Relaxed structures: amorphous Ti55Al26Cu12La7

A learned potential made each cell by melting and quenching, and DFT then relaxed it at 0 K.

A cell of the glass, with its volume free (Al25Cu12La7Ti54), relaxed in r2SCAN:
98
Lattice="12.0277 0 0 0 12.0277 0 0 0 12.0277" pbc="T T T"
Al 3.537 4.148 0.076
Ti 1.458 1.74 0.237
Ti 0.879 4.65 0.429
Ti 10.429 6.716 0.441
Ti 7.505 0.325 0.538
Ti 5.592 5.988 0.506
Ti 4.761 10.885 0.517
Ti 4.446 1.578 0.575
Ti 9.504 9.449 0.593
Ti 1.785 10.816 0.992
Ti 2.867 8.597 1.441
Cu 0.859 6.975 1.575
Cu 9.778 11.724 1.558
Ti 6.368 8.902 1.942
La 8.629 4.413 1.983
Ti 3.26 5.95 2.128
Al 5.154 3.898 2.248
Cu 6.678 1.992 2.311
Al 2.444 3.156 2.315
Ti 11.623 9.375 2.347
Al 11.958 0.329 2.364
Cu 2.421 0.685 2.536
Al 11.777 2.985 2.608
Al 8.818 7.658 2.622
Cu 6.198 11.615 2.702
Al 3.821 10.633 2.998
Al 6.209 6.238 3.17
Al 11.094 6.691 3.221
Cu 0.805 5.062 3.253
Cu 4.505 7.958 3.326
Al 8.478 10.284 3.298
Ti 4.465 1.478 3.559
Al 1.61 7.62 3.93
La 9.193 1.475 4.048
Ti 1.294 10.637 4.064
Ti 1.248 1.437 4.675
Ti 5.72 9.973 4.686
Ti 10.847 11.284 4.787
La 3.041 4.59 4.901
Ti 7.354 8.074 4.923
Ti 10.225 8.679 5.025
Cu 3.223 9.126 5.043
Al 6.323 0.507 5.14
La 6.491 3.673 5.236
Al 11.999 3.744 5.532
La 9.14 5.466 5.465
Cu 0.053 6.327 5.535
Ti 3.411 11.762 5.567
Ti 4.771 6.986 5.676
Ti 8.142 10.547 5.988
Ti 0.595 9.001 6.329
Ti 4.43 1.978 6.47
Cu 2.338 7.183 6.532
Al 0.916 11.674 6.819
Ti 5.811 8.767 7.183
Cu 5.5 11.351 7.255
Ti 1.837 2.56 7.388
Ti 10.321 10.199 7.441
Al 8.471 8.06 7.45
Ti 3.028 9.597 7.498
Ti 7.409 0.896 7.575
La 10.55 1.542 7.659
Al 3.963 4.513 7.729
Ti 1.176 5.353 7.699
Ti 6.467 5.92 7.691
Ti 11.09 7.378 7.85
Ti 10.754 4.477 8.044
Al 8.104 3.624 8.08
Ti 3.302 0.251 8.259
Ti 4.121 7.226 8.659
Al 7.584 10.311 8.721
Ti 5.735 2.589 8.849
Al 1.479 7.719 9.062
Ti 0.116 10.125 9.137
Ti 8.991 6.106 9.301
Ti 4.891 9.979 9.423
Al 0.906 0.855 9.624
Al 0.61 3.459 9.831
Cu 2.474 5.018 9.77
Ti 6.654 7.482 9.751
Ti 3.267 2.545 9.941
Al 5.063 5.033 10.037
Al 8.018 1.749 10.062
Ti 9.707 8.594 10.07
Ti 11.601 5.993 10.169
Ti 5.789 0.244 10.313
Ti 9.377 11.404 10.431
Ti 7.696 4.644 10.708
Ti 2.652 9.477 10.707
Al 3.064 0.035 10.892
Ti 7.138 9.93 11.377
Ti 2.763 6.7 11.475
Al 4.922 8.364 11.633
Ti 0.315 8.569 11.647
Ti 6.23 3.092 11.725
Ti 11.744 11.429 11.739
La 10.432 2.506 11.804
Ti 7.894 7.226 12.026

A cell of the glass, with its volume free (Al27Cu12La7Ti56), relaxed in r2SCAN:
102
Lattice="12.1682 0 0 0 12.1682 0 0 0 12.1682" pbc="T T T"
Ti 4.744 2.942 0.017
Cu 10.866 6.368 0.186
Ti 0.157 8.958 0.308
Al 0.997 11.783 0.32
Al 8.383 6.323 0.37
Ti 7.172 8.736 0.511
Cu 11.922 4.086 0.639
Al 5.794 6.069 0.79
Al 5.218 10.636 0.829
Ti 3.56 0.578 1.031
Ti 9.121 1.217 0.999
Al 6.365 0.952 1.076
Ti 2.565 9.598 1.279
Ti 7.56 3.794 1.48
Ti 1.121 2.108 1.622
Al 2.875 4.279 1.708
Al 7.897 11.135 1.861
Ti 3.069 7.027 2.079
Cu 5.255 8.426 2.195
La 9.809 8.812 2.239
Al 0.329 7.006 2.313
Ti 10.296 2.824 2.351
Ti 11.222 12.087 2.395
Ti 9.897 5.356 2.578
Cu 5.026 5.277 3.011
Ti 7.21 6.584 3.003
Al 1.808 12.076 2.981
Ti 0.457 9.608 3.133
Cu 5.798 11.798 3.104
Ti 0.475 4.39 3.153
La 5.128 2.461 3.449
Ti 3.863 10.197 3.562
Ti 2.43 2.648 4.132
Ti 7.784 4.177 4.136
Al 12.077 1.743 4.248
La 8.516 0.97 4.353
Al 4.675 7.52 4.435
Ti 2.743 5.373 4.464
La 7.226 9.514 4.462
Ti 2.125 8.3 4.716
Cu 3.417 0.285 4.844
Al 10.734 10.941 4.833
Ti 12.07 6.327 4.906
Al 10.419 3.968 4.956
Ti 1.386 11.042 5.47
Ti 5.762 5.283 5.638
La 9.016 6.97 5.659
Al 5.624 11.936 5.653
Al 11.879 8.788 5.765
Al 6.276 2.524 6.143
Ti 0.86 4.081 6.103
Cu 1.549 1.497 6.173
Ti 3.97 9.695 6.226
Cu 8.401 3.797 6.591
Ti 3.59 3.89 6.761
Ti 3.215 6.795 6.765
Al 5.992 7.691 6.929
Al 9.02 10.47 6.882
La 10.752 1.508 7.229
Ti 3.871 1.273 7.294
Cu 6.295 10.125 7.396
Al 11.66 10.691 7.417
Ti 0.53 6.637 7.501
Al 10.595 4.931 7.59
Ti 1.841 9.128 7.753
Cu 6.288 3.667 8.149
Ti 7.574 5.876 8.093
Al 1.523 12.066 8.121
Ti 10.562 8.39 8.346
La 7.18 0.533 8.476
Ti 1.648 2.751 8.501
Ti 3.991 11.098 8.586
Al 4.882 5.651 8.655
Ti 4.364 8.37 8.928
Ti 7.98 8.85 8.88
Ti 8.878 3.6 9.185
Ti 2.091 5.378 9.325
Ti 9.865 10.921 9.41
Ti 4.22 3.035 9.564
Cu 12.163 0.824 9.94
Ti 9.333 6.187 9.926
Ti 11.623 3.928 10.035
Ti 0.337 10.253 10.007
Al 11.911 7.076 10.233
Al 5.904 10.018 10.341
Al 9.754 1.32 10.412
Ti 6.547 7.239 10.404
Ti 2.144 8.043 10.442
Ti 2.564 0.91 10.456
Ti 6.792 4.673 10.633
Ti 5.098 0.446 10.833
Ti 9.698 8.74 11.086
Ti 3.065 10.601 11.084
Al 7.348 2.18 11.216
Ti 2.011 3.393 11.269
Ti 3.902 5.408 11.288
Ti 7.943 11.373 11.423
Ti 9.512 3.864 11.866
Ti 4.394 8.145 11.875
Al 10.609 11.244 11.998
Cu 11.486 1.714 12.139
Ti 1.326 5.964 12.143

A cell of the glass, with its volume free (Al25Cu12La7Ti54), relaxed in r2SCAN:
98
Lattice="11.9967 0 0 0 11.9967 0 0 0 11.9967" pbc="T T T"
Cu 9.375 8.036 0.087
Ti 7.868 1.413 0.171
Ti 2.505 8.376 0.266
Ti 8.756 10.838 0.685
Ti 2.331 10.946 0.738
Al 11.369 11.499 0.91
Al 3.776 6.086 1.167
Ti 0.986 6.239 1.294
Ti 5.833 11.393 1.387
Al 8.902 3.847 1.465
Al 10.224 6.509 1.686
Ti 0.877 1.596 1.834
La 5.647 3.186 1.849
Ti 5.05 8.665 1.879
Ti 11.89 8.762 1.967
Ti 2.491 3.914 2.147
Ti 11.609 3.971 2.101
Ti 8.073 8.897 2.235
Al 3.398 1.054 2.31
Ti 10.043 1.433 2.415
La 6.601 6.042 2.513
Ti 7.831 0.298 2.933
Ti 2.368 8.007 3.019
Ti 3.655 10.53 3.136
Ti 0.826 11.136 3.212
Ti 10.193 10.636 3.355
Cu 9.146 5.582 3.548
Cu 9.864 7.998 3.722
Ti 0.075 6.456 3.78
Ti 6.377 10.325 3.918
Al 5.345 0.958 4.124
Ti 3.73 5.663 4.106
Ti 8.193 2.915 4.203
Cu 3.448 2.716 4.349
Ti 11.91 1.771 4.401
Ti 1.342 4.093 4.614
Al 10.632 4.205 4.632
Ti 4.476 8.416 4.656
Ti 7.489 7.754 4.791
Al 2.387 0.546 4.886
Al 9.428 0.659 5.048
Al 2.136 9.865 5.327
Ti 5.602 3.639 5.406
Ti 11.54 8.94 5.372
Ti 8.771 10.083 5.65
Ti 7.808 5.176 5.673
Cu 4.478 11.108 5.701
Al 10.078 6.643 5.757
Ti 11.826 11.502 5.896
Ti 6.916 0.487 6.27
La 1.938 6.862 6.409
Ti 5.277 6.648 6.459
Al 6.237 9.469 6.536
Ti 10.316 2.745 6.687
Ti 3.371 4.31 6.741
Ti 4.285 1.594 6.763
Ti 1.316 2.23 6.894
Ti 0.005 4.736 7.088
Al 7.575 3.056 7.235
Cu 2.504 11.615 7.274
Al 3.752 9.275 7.43
Ti 8.282 7.95 7.498
Ti 9.561 0.733 7.776
Ti 1.059 9.278 7.873
Al 10.418 10.03 7.884
Al 9.384 5.181 7.999
Al 11.012 7.428 8.101
Ti 6.753 5.626 8.218
Ti 7.836 10.779 8.185
Al 5.024 11.43 8.439
Al 0.295 11.888 8.608
Ti 5.036 3.426 8.655
Ti 2.683 1.56 9.049
Ti 7.007 1.243 9.109
Al 1.975 4.259 9.143
Al 4.146 6.029 9.074
Cu 1.091 6.69 9.129
Ti 5.871 8.471 9.117
Ti 11.639 2.494 9.23
Cu 3.004 8.218 9.569
Ti 9.02 2.802 9.733
Cu 8.575 6.959 9.805
Ti 2.516 10.726 9.794
Al 8.856 9.343 10.075
Ti 9.616 0.181 10.322
Al 6.824 11.109 10.731
La 10.95 5.405 10.8
La 11.892 9.224 10.804
Cu 2.279 6.106 11.049
Al 0.876 0.687 11.062
Cu 3.827 4.282 11.121
La 6.82 4.944 11.089
Cu 4.692 7.3 11.232
La 4.269 1.332 11.265
Al 4.554 9.893 11.325
Ti 1.334 3.436 11.801
Ti 6.905 8.547 11.761
Ti 10.707 2.294 11.932

A cell of the glass, with its volume free (Al27Cu12La7Ti56), relaxed in r2SCAN:
102
Lattice="12.1478 0 0 0 12.1478 0 0 0 12.1478" pbc="T T T"
Ti 8.546 2.873 0.135
Al 11.898 11.088 0.191
Al 9.914 0.584 0.375
Ti 0.395 8.294 0.39
Cu 4.308 9.049 0.383
Cu 0.905 1.319 0.662
Al 7.807 7.565 0.996
Ti 9.601 9.853 0.967
Al 10.376 4.76 1.222
Ti 6.707 10.103 1.223
Ti 2.14 11.157 1.155
Ti 1.652 3.653 1.311
Cu 6.174 5.173 1.293
Ti 4.53 3.215 1.771
Cu 10.821 2.408 1.942
Ti 5.639 0.648 2.045
Ti 3.038 5.78 1.989
Ti 0.257 6.244 2.247
Cu 10.146 7.53 2.208
Ti 2.481 8.449 2.213
Ti 12.031 0.22 2.623
Ti 5.347 7.705 2.633
Ti 11.889 9.625 2.569
Al 4.254 10.443 2.58
Ti 2.889 1.137 2.672
La 7.906 3.038 2.698
La 8.582 12.107 3.176
Al 8.055 8.837 3.259
Cu 0.682 2.648 3.386
Al 5.389 5.03 3.58
Ti 1.815 10.728 3.816
Al 10.876 4.054 3.89
La 8.355 5.869 4.081
Al 6.078 10.244 4.281
Ti 5.701 2.242 4.419
Ti 3.272 3.207 4.435
Al 1.257 4.905 4.356
Ti 1.016 7.953 4.435
Cu 10.851 1.516 4.607
Al 10.426 8.257 4.586
Ti 3.461 6.437 4.721
Ti 11.568 11.141 4.957
Ti 4.102 12.098 5.006
Ti 1.42 1.113 5.21
Ti 3.61 8.947 5.151
Ti 6.104 7.648 5.481
Ti 11.511 6.034 5.962
Al 5.16 4.578 6.109
La 8.596 10.426 6.086
Ti 6.556 0.293 6.192
La 8.269 2.964 6.342
Ti 12.024 3.22 6.298
Ti 1.883 11.11 6.512
Ti 4.412 1.96 6.841
Ti 11.944 8.957 6.762
Ti 2.528 4.336 6.92
Al 1.708 6.949 6.946
Al 9.142 7.333 6.862
Ti 5.23 10.002 6.91
Ti 11.51 0.229 7.228
Ti 4.388 6.943 7.43
Al 6.993 5.821 7.591
Ti 9.773 4.757 7.749
Cu 2.588 9.115 7.754
Cu 8.943 0.601 7.883
Ti 1.663 1.737 7.865
Ti 6.739 8.44 8.41
Ti 0.284 4.898 8.527
Ti 9.717 9.461 8.502
Al 6.455 1.686 8.813
Ti 4.967 4.18 8.808
Al 0.575 10.54 8.848
Al 11.293 2.397 8.852
Ti 10.96 6.896 8.973
Al 7.335 11.21 8.973
La 3.914 11.74 9.093
Al 2.809 5.708 9.453
Cu 3.835 2.275 9.638
Ti 8.613 6.941 9.597
Ti 1.202 7.912 9.601
Al 4.027 8.574 9.587
Al 7.623 4.148 9.681
Ti 10.119 11.644 9.965
Ti 8.971 1.855 10.138
Ti 0.677 0.6 10.391
Ti 1.68 3.174 10.358
Al 10.122 4.67 10.402
Ti 11.119 9.305 10.625
Cu 5.832 9.949 10.629
Al 8.214 9.436 10.894
La 5.776 6.567 10.974
Ti 2.149 9.904 11.11
Ti 5.898 2.8 11.336
Ti 0.665 5.481 11.536
Ti 11.43 2.776 11.584
Ti 7.274 0.173 11.722
Ti 3.704 4.406 11.695
Al 2.796 7.219 11.793
Ti 10.305 7.041 11.87
Al 3.29 1.586 12.069
Cu 8.228 5.384 12.062
Al 4.637 11.463 12.143

A cell of the glass, with its volume free (Al25Cu12La7Ti54), relaxed in r2SCAN:
98
Lattice="12.0144 0 0 0 12.0144 0 0 0 12.0144" pbc="T T T"
Ti 8.407 4.542 0.072
Al 11.534 0.676 0.168
Al 4.487 3.427 0.174
Ti 2.707 7.198 0.291
Ti 11.143 5.979 0.35
Ti 2.05 0.075 0.647
Ti 2.086 4.613 0.573
Cu 0.142 3.065 0.818
Ti 5.151 5.972 0.781
Cu 10.477 8.716 0.833
Ti 9.492 11.109 1.073
Ti 9.298 1.975 1.186
La 7.998 7.261 1.204
Cu 2.467 2.377 1.565
Al 0.548 7.974 1.631
Al 4.768 8.454 1.68
Al 7.028 0.663 1.889
Ti 6.598 3.865 2.046
Ti 10.197 4.168 2.132
Ti 4.471 11.45 2.099
Ti 0.068 10.887 2.329
Ti 4.72 1.988 2.547
Ti 2.474 9.726 2.537
Ti 0.6 5.368 2.591
Ti 11.594 1.693 2.828
Ti 3.972 4.584 2.824
Ti 2.812 6.978 3.138
Ti 10.489 6.678 3.194
Al 9.86 9.312 3.202
Al 2.186 0.524 3.374
Ti 9.296 0.161 3.504
La 6.738 9.885 3.579
Ti 8.235 2.467 3.73
Al 5.726 6.511 3.788
Ti 1.641 3.391 3.912
Al 8.309 5.102 4.019
Ti 0.73 8.468 4.15
Cu 8.319 7.522 4.438
Ti 6.123 0.901 4.619
Ti 10.845 3.917 4.631
Cu 11.018 10.832 4.657
Ti 5.799 3.798 4.798
Cu 3.445 8.668 4.939
Al 4.078 11.04 4.876
Al 0.628 6.001 5.213
Ti 0.455 1.326 5.362
Ti 1.44 10.616 5.434
Ti 3.513 5.827 5.6
Cu 10.069 1.677 5.657
Ti 10.955 8.432 5.776
Cu 10.102 6.069 5.903
Al 8.251 0.168 6.042
La 3.442 2.015 5.991
Cu 8.235 3.345 6.124
Al 5.594 8.381 6.149
Ti 8.36 9.455 6.218
Al 0.915 3.879 6.738
Ti 1.656 8.044 6.817
Ti 6.007 11.092 6.991
Ti 10.823 11.275 7.011
Ti 6.324 2.026 7.131
La 7.53 6.062 7.096
Al 10.216 3.964 7.403
Ti 3.399 9.801 7.575
Al 1.384 0.055 7.677
Cu 11.685 1.918 7.748
Al 4.792 4.46 7.717
Cu 2.292 5.585 8.022
Ti 11.727 6.335 8.023
Al 4.423 7.148 8.166
Ti 9.862 8.475 8.157
Ti 9.186 1.472 8.264
Ti 4.119 0.505 8.48
Ti 8.553 10.904 8.543
Ti 7.018 8.715 8.645
Ti 0.356 9.589 8.675
Ti 7.66 3.527 8.984
Ti 6.579 0.598 9.451
Ti 5.042 10.372 9.573
Ti 11.383 11.902 9.592
Al 5.052 2.806 9.669
Ti 2.337 8.188 9.731
La 1.835 2.573 9.923
Al 9.109 6.438 9.997
Al 2.273 11.186 9.978
Ti 6.41 5.344 10.431
Ti 3.711 5.423 10.358
Al 1.072 5.784 10.357
Cu 11.452 7.662 10.405
La 10.525 3.446 10.466
Al 9.949 9.67 10.648
Al 9.033 0.53 10.802
Ti 4.999 7.805 10.778
Ti 4.568 0.672 11.452
Ti 6.996 2.32 11.565
Ti 0.575 9.879 11.627
Al 3.457 9.891 11.901
La 6.945 10.143 11.852

A cell of the glass, with its volume free (Al27Cu12La7Ti56), relaxed in r2SCAN:
102
Lattice="12.143 0 0 0 12.143 0 0 0 12.143" pbc="T T T"
Ti 4.771 7.993 0.175
Al 8.808 7.43 0.281
Cu 11.332 6.345 0.432
Ti 1.891 6.078 0.512
Ti 5.68 10.884 0.461
Al 11.134 11.071 0.544
Al 4.437 4.898 0.628
Al 9.911 1.575 0.943
Ti 8.893 4.104 1.131
Cu 0.254 8.529 1.082
Ti 4.867 1.441 1.329
Ti 8.355 11.454 1.499
Al 2.688 8.832 1.593
La 1.079 1.571 1.771
Ti 7.024 8.942 1.806
Al 0.111 4.522 2.015
Ti 6.854 6.106 2.075
Cu 1.03 10.702 2.054
Ti 9.798 9.394 2.194
Al 3.453 11.304 2.355
Ti 7.715 1.806 2.576
Ti 4.186 6.674 2.642
Ti 5.603 3.652 2.675
Ti 2.883 4.322 2.909
Ti 1.355 6.742 2.866
La 10 6.52 3.003
Al 6.049 11.527 3.066
Ti 10.714 12.096 3.103
Ti 10.453 2.89 3.431
Ti 4.887 8.994 3.619
Ti 11.845 9.419 3.647
Al 3.399 1.601 3.716
Al 8.005 4.249 3.891
Ti 2.179 8.91 4.346
Ti 8.328 10.542 4.264
Al 7.305 7.845 4.491
Ti 0.729 4.363 4.634
Ti 1.297 11.445 4.623
Cu 4.05 11.43 4.69
Ti 0.693 1.682 4.789
Ti 5.687 5.452 4.773
Al 9.07 1.054 5.017
Ti 2.82 6.303 5.058
Al 0.111 7.059 5.179
Cu 10.042 8.45 5.192
La 5.999 1.518 5.483
Ti 10.736 11.245 5.542
Al 3.474 3.586 5.565
Al 10.316 4.889 5.58
Ti 6.065 10.172 5.712
Ti 4.948 7.654 6.236
Al 2.97 0.81 6.333
Ti 11.129 2.471 6.378
Ti 8.33 3.255 6.436
Ti 0.254 9.513 6.44
Ti 3.224 9.904 6.616
Ti 8.037 6.029 6.664
Cu 0.309 5.262 6.941
Ti 8.4 8.854 6.993
Al 5.809 4.231 7.233
Ti 7.817 11.511 7.208
Ti 0.453 0.183 7.335
Al 1.449 3.041 7.343
Al 10.669 7.138 7.404
Ti 1.613 7.64 7.402
Ti 3.346 5.398 7.747
Ti 9.541 1.291 7.995
Al 10.385 10.705 8.083
Ti 4.837 11.902 8.162
Ti 3.997 2.466 8.262
Ti 10.115 4.309 8.285
Al 6.108 9.37 8.254
Ti 5.987 6.619 8.713
Ti 3.784 8.056 8.758
Cu 2.379 0.618 8.932
Ti 6.825 1.805 8.92
Al 1.744 10.063 8.872
Al 7.618 4.476 9.15
Ti 11.734 2.217 9.287
Ti 8.579 6.985 9.289
Cu 8.609 9.683 9.335
Cu 5.217 4.099 9.732
La 0.726 5.674 9.702
Cu 12.069 11.635 9.7
Ti 6.936 11.436 10.004
Al 4.528 10.128 10.31
Al 9.141 2.651 10.533
Al 3.815 6.018 10.496
La 11.216 8.655 10.45
Ti 9.647 12.068 10.458
Ti 4.921 1.052 10.688
Ti 9.504 5.312 10.938
Ti 6.744 8.636 10.87
La 2.388 3.158 11.067
Al 2.239 8.366 11.08
Ti 6.652 5.981 11.412
Cu 11.721 1.128 11.497
La 2.139 11.565 11.613
Ti 6.517 3.362 11.783
Ti 11.366 3.74 11.785
Cu 8.73 9.931 11.787
Ti 7.349 1.085 11.967
